Relaxed structures: P-6c2 BaTiSi3O9(0001) on P63/mmc InGaO3(10-10)

2 cells of BaTiSi3O9(0001) on 2 of InGaO3(10-10), with [1-210] along [1-210]; the film is strained by +4.7% and +0.2% in the plane and −1.8% along its normal. The learned potential PET-MAD placed the film on the substrate, for up to three pairs of terminations. DFT then relaxed up to 6 Å on each side of the interface, with the rest of the substrate held and the rest of the film rigid, and the same atoms of each slab alone.

The interface (8 Ba, 28 Ga, 28 In, 156 O, 24 Si and 8 Ti atoms), relaxed in r2SCAN+rVV10:
252
Lattice="6.643 0 0 0 12.0271 0 0 0 53.76" pbc="T T F"
O 1.665 1.183 7.177
O 4.986 1.183 7.177
O 1.665 4.82 7.17
O 4.987 4.82 7.17
Ga 1.663 3.003 7.52
Ga 4.985 3.003 7.52
In 0.003 0.187 8.215
In 3.324 0.187 8.215
In 0.003 5.812 8.213
In 3.325 5.812 8.213
O -0.001 9.025 8.308
O 3.321 9.025 8.308
O 0.002 3.008 8.407
O 3.324 3.008 8.407
O 1.663 6.902 9.039
O 4.984 6.902 9.039
O 1.664 11.135 9.046
O 4.985 11.135 9.046
Ga 1.66 9.018 9.062
Ga 4.982 9.018 9.062
O 0.002 1.067 10.217
O 3.323 1.067 10.217
O 0.001 4.945 10.217
O 3.323 4.945 10.217
Ga 0 3.006 10.296
Ga 3.322 3.006 10.296
O 1.66 9.018 11.032
O 4.981 9.018 11.032
In 1.662 6.059 11.086
In 4.983 6.059 11.086
In 1.662 11.98 11.088
In 4.983 11.98 11.088
O 1.661 3.007 11.151
O 4.983 3.007 11.151
O 0.001 7.069 12.048
O 3.322 7.069 12.048
Ga 0 9.019 12.015
Ga 3.321 9.019 12.015
O 0.001 10.968 12.049
O 3.322 10.968 12.049
O 1.661 1.052 13.015
O 4.982 1.052 13.015
Ga 1.661 3.007 13.015
Ga 4.982 3.007 13.015
O 1.661 4.962 13.015
O 4.982 4.962 13.015
In 0 0 13.974
In 3.322 0 13.974
O 0 3.007 13.974
O 3.322 3.007 13.974
In 0 6.014 13.974
In 3.322 6.014 13.974
O 0 9.02 13.974
O 3.322 9.02 13.974
O 1.661 7.065 14.933
O 4.982 7.065 14.933
Ga 1.661 9.02 14.933
Ga 4.982 9.02 14.933
O 1.661 10.976 14.933
O 4.982 10.976 14.933
O 0 1.052 15.892
O 3.322 1.052 15.892
Ga 0 3.007 15.892
Ga 3.322 3.007 15.892
O 0 4.962 15.892
O 3.322 4.962 15.892
In 1.661 0 16.851
In 4.982 0 16.851
O 1.661 3.007 16.851
O 4.982 3.007 16.851
In 1.661 6.014 16.851
In 4.982 6.014 16.851
O 1.661 9.02 16.851
O 4.982 9.02 16.851
O 0 7.065 17.809
O 3.322 7.065 17.809
Ga 0 9.02 17.809
Ga 3.322 9.02 17.809
O 0 10.976 17.809
O 3.322 10.976 17.809
O 1.661 1.052 18.768
O 4.982 1.052 18.768
Ga 1.661 3.007 18.768
Ga 4.982 3.007 18.768
O 1.661 4.962 18.768
O 4.982 4.962 18.768
In 0 0 19.727
In 3.322 0 19.727
O 0 3.007 19.727
O 3.322 3.007 19.727
In 0 6.014 19.727
In 3.322 6.014 19.727
O 0 9.02 19.727
O 3.322 9.02 19.727
O 1.661 7.065 20.686
O 4.982 7.065 20.686
Ga 1.661 9.02 20.686
Ga 4.982 9.02 20.686
O 1.661 10.976 20.686
O 4.982 10.976 20.686
O 3.334 1.037 21.643
O 6.629 1.048 21.645
Ga 0.013 3.033 21.624
Ga 3.324 3.011 21.633
O 0.03 5.01 21.655
O 3.309 4.998 21.665
O 4.996 3.104 22.504
In 1.651 0.007 22.579
O 1.664 2.986 22.555
In 4.991 6.041 22.619
In 1.678 6.076 22.63
O 1.656 8.943 22.589
O 4.975 9.011 22.62
In 4.996 11.95 22.591
O 3.276 10.888 23.499
O 0.001 7.117 23.615
Ga 3.283 8.94 23.569
Ga 0.014 9.064 23.56
O 0.052 10.984 23.597
O 3.355 7.021 23.712
O 4.828 1.123 24.348
Ga 5.016 3.049 24.405
O 1.734 1.007 24.53
Ga 1.65 3.023 24.466
O 1.551 5.001 24.517
O 5.15 5.036 24.532
O 3.346 3.239 25.198
O 6.64 2.784 25.257
In 3.339 12.004 25.325
In 6.554 0.547 25.515
In 0.079 6.117 25.529
O 0.044 8.854 25.539
In 3.386 5.404 25.599
O 3.151 9.039 25.558
O 5.055 11.082 25.897
Ga 4.925 9.361 26.248
Ga 1.591 9.366 26.547
O 1.907 6.501 26.801
O 1.922 11.289 26.845
O 5.264 6.061 27.096
O 6.352 0.684 27.529
O 2.867 4.324 27.634
O 4.882 8.825 27.926
O 2.094 1.714 28.151
Si 2.019 5.646 28.217
O 1.053 8.908 28.199
Si 2.23 0.074 28.319
O 3.872 11.906 28.415
O 4.575 2.417 28.471
O 0.547 5.034 28.545
Si 5.178 0.877 28.571
Si 3.059 2.978 28.599
Si 5.761 5.843 28.658
Si 6.218 8.748 28.859
O 6.12 7.231 29.44
O 2.71 6.369 29.463
O 1.59 11.379 29.589
O 4.918 4.942 29.67
O 5.83 0.747 30.031
O 2.585 3.55 30.02
O 5.909 9.84 29.98
Ba 3.268 9.204 30.54
Ba 0.087 3.157 30.848
Ti 3.455 5.193 30.931
Ti 0.078 11.308 30.928
O 0.894 0.697 31.946
O 1.84 5.283 31.941
O 4.207 6.669 31.911
O 4.313 3.85 31.995
O 1.008 9.853 31.969
O 5.17 11.22 32.008
Si 1.758 0.845 33.284
O 4.908 1.633 33.281
O 2.378 2.389 33.282
Si 3.924 2.977 33.285
O 6.327 5.806 33.284
Si 1.313 6.012 33.285
Si 5.079 6.858 33.284
O 1.587 7.647 33.281
O 5.7 8.402 33.282
Si 0.602 8.99 33.285
O 3.006 11.82 33.284
Si 4.635 12.026 33.285
O 0.87 0.711 34.614
O 4.286 3.83 34.607
O 1.836 5.248 34.606
O 4.191 6.724 34.614
O 0.965 9.844 34.607
O 5.157 11.262 34.606
Ba 0.128 3.238 35.688
Ti 3.447 5.266 35.686
Ba 3.449 9.251 35.688
Ti 0.126 11.28 35.686
O 6.023 0.707 36.757
O 2.609 3.831 36.769
O 5.058 5.248 36.767
O 2.702 6.72 36.757
O 5.931 9.844 36.769
O 1.736 11.261 36.767
Si 5.137 0.844 38.088
O 1.985 1.632 38.089
O 4.516 2.388 38.087
Si 2.969 2.975 38.089
O 0.567 5.808 38.09
Si 5.58 6.01 38.09
Si 1.815 6.858 38.088
O 5.306 7.646 38.089
O 1.194 8.401 38.087
Si 6.291 8.988 38.089
O 3.888 11.821 38.09
Si 2.258 12.023 38.09
O 6.025 0.707 39.417
O 2.609 3.829 39.411
O 5.059 5.244 39.41
O 2.703 6.72 39.417
O 5.931 9.843 39.411
O 1.737 11.258 39.41
Ba 0.127 3.241 40.495
Ti 3.446 5.267 40.491
Ba 3.449 9.255 40.495
Ti 0.125 11.28 40.491
O 4.089 6.737 41.538
O 0.852 0.774 41.586
O 4.292 3.873 41.64
O 1.836 5.14 41.55
O 0.993 9.924 41.597
O 5.231 11.262 41.659
O 6.287 5.806 42.662
O 1.579 7.622 42.651
O 5.676 8.388 42.71
Si 1.256 6.011 42.761
Si 5.038 6.841 42.83
Si 0.578 8.915 42.775
O 3.01 11.862 42.783
Si 4.622 0.036 42.919
Si 1.8 0.909 42.866
O 4.913 1.661 42.923
O 2.395 2.449 42.953
Si 3.962 3.041 42.988
O 1.657 5.423 44.196
O 4.279 6.705 44.211
O 0.906 9.565 44.232
O 1.015 0.71 44.278
O 4.333 3.837 44.334
O 5.051 11.375 44.326
Ti 0.172 11.167 44.947
Ba 0.318 3.255 45.072
Ti 3.118 5.16 45.411
Ba 3.265 8.61 45.481
O 2.29 3.883 46.251
O 3.137 6.51 46.55
O 0.267 11.044 46.581

The strained slab of P-6c2 BaTiSi3O9(0001) alone (8 Ba, 72 O, 24 Si and 8 Ti atoms), relaxed in r2SCAN+rVV10:
112
Lattice="6.643 0 0 0 12.0271 0 0 0 33.6" pbc="T T F"
O 2.573 3.357 6.998
O 1.909 0.545 7.255
O 6.197 11.759 7.566
Si 2.679 1.866 7.773
O 1.112 9.677 7.835
O 4.233 1.54 8.016
Si 1.064 11.36 8.015
O 5.896 7.472 8.161
O 0.749 5.049 8.319
Si 2.1 4.152 8.363
Si 4.91 0.093 8.513
O 3.825 10.986 8.579
Si 0.197 8.699 8.801
O 1.925 2.632 9.108
Si 6.613 6.29 9.108
O 3.152 5.003 9.236
O 1.067 7.484 9.629
O 1.379 11.491 9.604
O 6.053 9.653 9.834
O 5.614 0.524 9.935
O 5.628 5.522 10.124
Ba 3.396 9.534 10.468
Ba 6.502 2.792 10.689
Ti 0.075 11.209 10.906
Ti 3.732 5.309 10.958
O 0.861 0.677 11.931
O 4.281 3.768 11.851
O 2.03 5.336 11.883
O 4.208 6.83 11.884
O 1.022 9.871 11.944
O 5.138 11.141 11.983
Si 1.791 0.836 13.23
O 4.942 1.625 13.228
O 2.412 2.38 13.229
Si 3.958 2.968 13.231
O 6.361 5.798 13.231
Si 1.347 6.003 13.231
Si 5.113 6.85 13.23
O 1.621 7.638 13.228
O 5.734 8.394 13.229
Si 0.636 8.982 13.231
O 3.039 11.811 13.231
Si 4.669 12.017 13.231
O 0.904 0.702 14.561
O 4.32 3.822 14.553
O 1.87 5.24 14.552
O 4.225 6.716 14.561
O 0.999 9.835 14.553
O 5.191 11.253 14.552
Ba 0.161 3.229 15.634
Ti 3.481 5.258 15.633
Ba 3.483 9.243 15.634
Ti 0.16 11.271 15.633
O 6.057 0.698 16.704
O 2.643 3.822 16.715
O 5.092 5.239 16.713
O 2.736 6.712 16.704
O 5.965 9.836 16.715
O 1.77 11.253 16.713
Si 5.171 0.836 18.034
O 2.019 1.623 18.035
O 4.55 2.379 18.034
Si 3.003 2.966 18.036
O 0.6 5.799 18.036
Si 5.614 6.001 18.036
Si 1.849 6.849 18.034
O 5.34 7.637 18.035
O 1.228 8.393 18.034
Si 6.325 8.98 18.036
O 3.922 11.813 18.036
Si 2.292 12.015 18.036
O 6.059 0.698 19.364
O 2.643 3.821 19.357
O 5.092 5.236 19.357
O 2.737 6.712 19.364
O 5.965 9.835 19.357
O 1.771 11.249 19.357
Ba 0.161 3.233 20.441
Ti 3.48 5.258 20.437
Ba 3.482 9.246 20.441
Ti 0.159 11.272 20.437
O 0.886 0.766 21.533
O 1.869 5.132 21.497
O 4.123 6.729 21.485
O 1.027 9.915 21.544
O 4.326 3.865 21.586
O 5.265 11.253 21.605
O 6.321 5.797 22.608
O 1.613 7.613 22.598
Si 1.29 6.002 22.708
O 5.71 8.38 22.656
Si 0.612 8.906 22.721
O 3.044 11.853 22.729
Si 1.833 0.9 22.813
Si 5.072 6.833 22.776
Si 4.656 0.028 22.865
O 4.947 1.652 22.869
O 2.429 2.441 22.9
Si 3.996 3.033 22.934
O 1.69 5.414 24.143
O 1.048 0.702 24.225
O 4.313 6.697 24.157
O 0.94 9.557 24.178
O 4.367 3.829 24.28
O 5.085 11.366 24.273
Ti 0.206 11.158 24.893
Ba 0.352 3.247 25.018
Ti 3.152 5.152 25.357
Ba 3.299 8.602 25.427
O 2.324 3.874 26.198
O 3.171 6.501 26.497
O 0.301 11.035 26.528

The interface (8 Ba, 28 Ga, 28 In, 156 O, 24 Si and 8 Ti atoms), relaxed in r2SCAN+rVV10:
252
Lattice="6.643 0 0 0 12.0271 0 0 0 53.76" pbc="T T F"
O 1.665 1.183 7.127
O 4.986 1.183 7.127
O 1.665 4.82 7.119
O 4.987 4.82 7.119
Ga 1.663 3.003 7.469
Ga 4.985 3.003 7.469
In 0.003 0.187 8.165
In 3.324 0.187 8.165
In 0.003 5.812 8.163
In 3.325 5.812 8.163
O -0.001 9.025 8.257
O 3.321 9.025 8.257
O 0.002 3.008 8.356
O 3.324 3.008 8.356
O 1.663 6.902 8.988
O 4.984 6.902 8.988
Ga 1.66 9.018 9.011
Ga 4.982 9.018 9.011
O 1.664 11.135 8.996
O 4.985 11.135 8.996
O 0.002 1.067 10.167
O 3.323 1.067 10.167
Ga 0 3.006 10.245
Ga 3.322 3.006 10.245
O 0.001 4.945 10.166
O 3.323 4.945 10.166
In 1.662 6.059 11.036
In 4.983 6.059 11.036
O 1.66 9.018 10.981
O 4.981 9.018 10.981
In 1.662 11.98 11.037
In 4.983 11.98 11.037
O 1.661 3.007 11.1
O 4.983 3.007 11.1
O 0.001 7.069 11.997
O 3.322 7.069 11.997
Ga 0 9.019 11.964
Ga 3.321 9.019 11.964
O 0.001 10.968 11.999
O 3.322 10.968 11.999
O 1.661 1.052 12.965
O 4.982 1.052 12.965
Ga 1.661 3.007 12.965
Ga 4.982 3.007 12.965
O 1.661 4.962 12.965
O 4.982 4.962 12.965
In 0 0 13.924
In 3.322 0 13.924
O 0 3.007 13.924
O 3.322 3.007 13.924
In 0 6.014 13.924
In 3.322 6.014 13.924
O 0 9.02 13.924
O 3.322 9.02 13.924
O 1.661 7.065 14.883
O 4.982 7.065 14.883
Ga 1.661 9.02 14.883
Ga 4.982 9.02 14.883
O 1.661 10.976 14.883
O 4.982 10.976 14.883
O 0 1.052 15.841
O 3.322 1.052 15.841
Ga 0 3.007 15.841
Ga 3.322 3.007 15.841
O 0 4.962 15.841
O 3.322 4.962 15.841
In 1.661 0 16.8
In 4.982 0 16.8
O 1.661 3.007 16.8
O 4.982 3.007 16.8
In 1.661 6.014 16.8
In 4.982 6.014 16.8
O 1.661 9.02 16.8
O 4.982 9.02 16.8
O 0 7.065 17.759
O 3.322 7.065 17.759
Ga 0 9.02 17.759
Ga 3.322 9.02 17.759
O 0 10.976 17.759
O 3.322 10.976 17.759
O 1.661 1.052 18.718
O 4.982 1.052 18.718
Ga 1.661 3.007 18.718
Ga 4.982 3.007 18.718
O 1.661 4.962 18.718
O 4.982 4.962 18.718
In 0 0 19.677
In 3.322 0 19.677
O 0 3.007 19.677
O 3.322 3.007 19.677
In 0 6.014 19.677
In 3.322 6.014 19.677
O 0 9.02 19.677
O 3.322 9.02 19.677
O 1.661 7.065 20.636
O 4.982 7.065 20.636
Ga 1.661 9.02 20.636
Ga 4.982 9.02 20.636
O 1.661 10.976 20.636
O 4.982 10.976 20.636
O 3.345 1.06 21.607
O 6.63 1.052 21.621
Ga 3.323 2.994 21.624
Ga 6.63 3.004 21.624
O 3.321 4.93 21.593
O 6.618 4.936 21.587
In 1.644 5.957 22.532
O 1.672 9.051 22.523
O 5.011 9.052 22.5
In 1.669 0.029 22.564
O 1.652 2.982 22.581
O 4.977 3.034 22.643
In 4.964 5.974 22.566
In 4.995 12.022 22.569
O 6.638 7.138 23.28
Ga 3.357 8.916 23.355
Ga 0.012 9.093 23.44
O 3.325 10.919 23.378
O 3.28 6.979 23.489
O 0.016 11.022 23.591
Ga 1.608 2.983 24.514
O 1.424 5.032 24.518
O 4.898 0.922 24.618
O 1.807 0.955 24.573
Ga 4.972 2.924 24.567
O 5.1 5.25 24.697
O 3.611 8.997 25.185
O 6.615 2.789 25.325
O 3.3 3.35 25.261
In 6.638 6.524 25.295
O 6.634 8.829 25.313
In 3.367 11.668 25.341
In 3.207 5.614 25.48
In 0.087 0.093 25.557
Ga 2.096 8.893 26.344
O 1.702 7.078 26.366
Ga 5.082 9.039 26.367
O 1.801 10.733 26.423
O 5.116 10.947 26.594
O 5.629 7.31 27.218
O 0.688 1.075 27.408
O 3.474 5.729 27.64
O 3.525 8.76 27.679
Ti 4.227 7.091 28.5
Ba 0.988 5.678 28.57
Ba 4.09 10.916 28.958
Ti 0.829 1.24 29.062
O 1.737 2.782 29.663
O 5.136 8.666 29.714
O 5.777 1.306 29.79
O 5.144 5.799 29.775
O 2.638 7.282 29.78
O 1.607 11.72 29.806
Si 2.513 2.93 31.089
O 3.156 4.441 31.134
Si 4.726 5.003 31.099
Si 2.128 7.967 31.128
Si 5.872 8.777 31.108
O 3.704 1.818 31.189
Si 5.322 2.014 31.187
O 5.644 3.614 31.2
O 0.502 7.763 31.192
O 2.376 9.62 31.166
O 6.456 10.35 31.239
Si 1.343 10.91 31.197
O 5.908 1.18 32.432
O 1.551 2.711 32.357
O 5.078 5.845 32.43
O 2.63 7.198 32.449
O 4.926 8.677 32.406
O 1.753 11.845 32.437
Ti 0.91 1.246 33.508
Ba 0.912 5.232 33.509
Ti 4.232 7.26 33.508
Ba 4.233 11.245 33.509
O 2.52 1.228 34.588
O 0.165 2.7 34.579
O 3.393 5.825 34.59
O 5.842 7.242 34.588
O 3.486 8.714 34.579
O 0.072 11.838 34.59
O 4.672 1.788 35.911
Si 3.043 1.99 35.911
Si 5.921 2.838 35.909
O 2.769 3.626 35.91
O 5.3 4.382 35.909
Si 3.753 4.968 35.91
O 1.351 7.801 35.911
Si 6.364 8.003 35.911
Si 2.599 8.852 35.909
O 6.09 9.639 35.91
O 1.979 10.395 35.909
Si 0.432 10.982 35.91
O 2.521 1.224 37.232
O 0.166 2.7 37.239
O 3.393 5.823 37.232
O 5.843 7.238 37.232
O 3.487 8.714 37.239
O 0.072 11.837 37.232
Ti 0.909 1.247 38.312
Ba 0.911 5.235 38.316
Ti 4.231 7.261 38.312
Ba 4.233 11.249 38.316
O 5.941 1.229 39.392
O 1.654 2.702 39.383
O 5.07 5.831 39.397
O 2.619 7.243 39.392
O 4.976 8.716 39.383
O 1.748 11.845 39.397
O 3.79 1.786 40.714
Si 5.419 1.992 40.715
Si 2.542 2.839 40.713
O 5.692 3.627 40.711
O 3.163 4.383 40.712
Si 4.708 4.97 40.714
O 0.468 7.8 40.714
Si 2.098 8.006 40.715
Si 5.863 8.852 40.713
O 2.371 9.641 40.711
O 6.484 10.396 40.712
Si 1.386 10.984 40.714
O 5.962 1.172 41.992
O 5.125 5.844 41.984
O 2.618 7.231 42.048
O 4.916 8.746 42.01
O 1.803 11.86 42.032
O 1.643 2.683 42.061
Ti 4.316 7.239 42.953
Ti 0.829 1.175 43.135
Ba 1.079 5.154 43.312
Ba 4.16 11.791 43.553
O 6.022 7.306 43.925
O 0.164 11.558 44.066
O 6.415 2.22 44.239
O 3.708 5.867 44.161
O 3.402 8.553 44.377
O 2.589 1.797 44.454
Si 2.147 8.752 45.251
Si 6.074 7.815 45.443
O 5.801 4.409 45.451
Si 4.439 5.337 45.503
O 5.919 9.43 45.611
Si 0.173 10.913 45.59
Si 6.131 2.754 45.737
O 1.122 7.613 45.736
O 1.767 10.233 45.655
Si 2.821 2.727 45.774
O 3.17 4.362 45.99
O 4.529 2.268 46.151
O 5.07 6.749 46.24
O 1.131 2.834 46.321
O 6.392 11.955 46.643

The strained slab of P-6c2 BaTiSi3O9(0001) alone (8 Ba, 72 O, 24 Si and 8 Ti atoms), relaxed in r2SCAN+rVV10:
112
Lattice="6.643 0 0 0 12.0271 0 0 0 33.6" pbc="T T F"
O 1.009 1.013 7.182
O 3.916 8.436 7.219
O 3.095 5.803 7.535
Ba 4.031 10.559 8.239
Ti 3.893 7.103 8.365
Ba 1.063 5.202 8.638
Ti 0.946 1.114 8.818
O 5.831 1.301 9.464
O 1.777 2.694 9.492
O 5.115 5.803 9.462
O 1.7 11.537 9.524
O 2.41 7.366 9.563
O 5.029 8.677 9.569
O 3.17 4.422 10.834
Si 4.738 5.003 10.8
Si 5.389 1.997 10.863
Si 2.566 2.884 10.903
O 5.687 3.622 10.859
Si 5.806 8.819 10.938
O 3.775 1.807 10.98
Si 2.021 7.967 10.996
O 6.458 10.361 11.04
Si 1.363 10.882 10.979
O 0.407 7.779 11.109
O 2.354 9.578 11.098
O 5.986 1.202 12.132
O 5.068 5.838 12.146
O 1.619 2.739 12.184
O 2.609 7.112 12.215
O 4.867 8.716 12.239
O 1.764 11.886 12.167
Ti 0.899 1.225 13.277
Ba 0.901 5.21 13.279
Ti 4.221 7.238 13.277
Ba 4.223 11.224 13.279
O 0.154 2.679 14.348
O 3.475 8.692 14.348
O 2.51 1.207 14.357
O 3.383 5.803 14.36
O 5.831 7.22 14.357
O 0.061 11.816 14.36
O 4.662 1.766 15.68
Si 3.032 1.968 15.68
Si 5.91 2.817 15.679
O 2.758 3.604 15.68
O 5.289 4.36 15.678
Si 3.743 4.947 15.68
O 1.34 7.78 15.68
Si 6.353 7.982 15.68
Si 2.589 8.83 15.679
O 6.08 9.618 15.68
O 1.968 10.374 15.678
Si 0.421 10.96 15.68
O 2.51 1.203 17.001
O 0.155 2.679 17.008
O 3.383 5.802 17.002
O 5.832 7.216 17.001
O 3.477 8.692 17.008
O 0.061 11.815 17.002
Ti 0.898 1.225 18.081
Ba 0.9 5.214 18.086
Ti 4.22 7.239 18.081
Ba 4.222 11.227 18.086
O 5.93 1.208 19.162
O 1.643 2.681 19.152
O 5.059 5.809 19.166
O 2.609 7.221 19.162
O 4.965 8.694 19.152
O 1.738 11.823 19.166
O 3.779 1.765 20.483
Si 5.408 1.971 20.484
Si 2.531 2.817 20.483
O 5.682 3.606 20.481
O 3.152 4.361 20.482
Si 4.697 4.949 20.484
O 0.458 7.778 20.483
Si 2.087 7.984 20.484
Si 5.853 8.831 20.483
O 2.36 9.619 20.481
O 6.473 10.374 20.482
Si 1.376 10.962 20.484
O 5.951 1.151 21.761
O 1.632 2.662 21.83
O 5.114 5.822 21.753
O 2.607 7.21 21.818
O 4.905 8.724 21.779
O 1.792 11.838 21.802
Ti 4.305 7.217 22.723
Ti 0.818 1.153 22.905
Ba 1.068 5.132 23.082
Ba 4.15 11.769 23.323
O 6.012 7.285 23.695
O 0.153 11.537 23.835
O 3.698 5.846 23.93
O 6.404 2.199 24.008
O 3.391 8.532 24.146
O 2.578 1.775 24.223
Si 2.136 8.731 25.02
O 5.791 4.387 25.221
Si 6.063 7.793 25.212
Si 4.428 5.316 25.273
O 5.909 9.409 25.381
O 1.756 10.211 25.424
Si 0.162 10.892 25.359
Si 2.81 2.706 25.543
Si 6.12 2.733 25.506
O 1.112 7.591 25.506
O 3.16 4.341 25.759
O 4.519 2.246 25.921
O 5.059 6.728 26.009
O 1.121 2.812 26.091
O 6.381 11.934 26.413
